Relaxed crystal structures

BiCuO3 (Fd-3m), relaxed in r2SCAN+U:
{"group": "Fd-3m", "origin": 2, "cell": {"a": 9.99}, "sites": [["Bi", "16d", 0.5, 0.5, 0.5], ["Cu", "16c", 0, 0, 0], ["O", "48f", 0.3324, 0.125, 0.125]]}

Cu3MnO4 (P-43m), relaxed in r2SCAN+U:
{"group": "P-43m", "cell": {"a": 4.524}, "sites": [["Mn", "1a", 0, 0, 0], ["Cu", "3c", 0, 0.5, 0.5], ["O", "4e", 0.2368, 0.2368, 0.2368]]}

Cu3TcO4 (P-43m), relaxed in r2SCAN+U:
{"group": "P-43m", "cell": {"a": 4.615}, "sites": [["Tc", "1a", 0, 0, 0], ["Cu", "3c", 0, 0.5, 0.5], ["O", "4e", 0.2327, 0.2327, 0.2327]]}

CuOsO3 (I4122), relaxed in r2SCANh:
{"group": "I4_122", "cell": {"a": 7.131, "c": 9.931}, "sites": [["Cu", "8f", 0.5508, 0.25, 0.125], ["Os", "8f", -0.0012, 0.25, 0.125], ["O", "8c", 0, 0, 0.2162], ["O", "8d", 0.1758, 0.1758, 0], ["O", "8e", 0.2079, 0.7921, 0]]}

TlLaCu6O8 (Fm-3m), relaxed in r2SCAN+U:
{"group": "Fm-3m", "cell": {"a": 9.454}, "sites": [["La", "4a", 0, 0, 0], ["Tl", "4b", 0.5, 0.5, 0.5], ["Cu", "24d", 0, 0.25, 0.25], ["O", "32f", 0.1474, 0.1474, 0.1474]]}

Cu3MgGe2O8 (P43212), relaxed in r2SCAN+U:
{"group": "P4_32_12", "cell": {"a": 8.007, "c": 9.015}, "sites": [["Cu", "4a", 0.126, 0.126, 0], ["Cu", "8b", 0.1254, 0.3746, 0.7483], ["Mg", "4a", 0.6235, 0.6235, 0], ["Ge", "8b", 0.0025, 0.748, 0.8811], ["O", "8b", 0.1188, 0.6258, 0.2409], ["O", "8b", 0.1222, 0.8719, 0.4991], ["O", "8b", 0.1225, 0.3688, 0.0161], ["O", "8b", 0.1251, 0.1259, 0.2678]]}
